Relaxed structures: Ge2CO2

Biaxial strain was applied to Ge2CO2 in the (001) plane. Positive strain is tensile. Indices refer to the conventional cell of the ordered crystal (I-4m2). The atoms and the rest of the lattice relaxed, so that the only stress is the imposed one.

Ge2CO2 (I-4m2), -0.8% biaxial strain in the (001) plane, relaxed in PBE+D3(BJ) (VASP):
{"group": "I-4m2", "cell": {"a": 3.106, "c": 12.555}, "sites": [["C", "2b", 0, 0, 0.5], ["Ge", "4f", 0, 0.5, 0.592], ["O", "4e", 0, 0, 0.1673]]}

Ge2CO2 (I-4m2), -1.6% biaxial strain in the (001) plane, relaxed in PBE+D3(BJ) (VASP):
{"group": "I-4m2", "cell": {"a": 3.081, "c": 12.695}, "sites": [["C", "2b", 0, 0, 0.5], ["Ge", "4f", 0, 0.5, 0.5916], ["O", "4e", 0, 0, 0.167]]}

Ge2CO2 (I-4m2), -2.4% biaxial strain in the (001) plane, relaxed in PBE+D3(BJ) (VASP):
{"group": "I-4m2", "cell": {"a": 3.056, "c": 12.841}, "sites": [["C", "2b", 0, 0, 0.5], ["Ge", "4f", 0, 0.5, 0.5912], ["O", "4e", 0, 0, 0.1665]]}

Ge2CO2 (I-4m2), -2.4% biaxial strain in the (001) plane, other dimensions held, relaxed in PBE+D3(BJ) (VASP):
{"group": "I-4m2", "cell": {"a": 3.056, "c": 12.402}, "sites": [["C", "2b", 0, 0, 0.5], ["Ge", "4f", 0, 0.5, 0.5939], ["O", "4e", 0, 0, 0.1714]]}
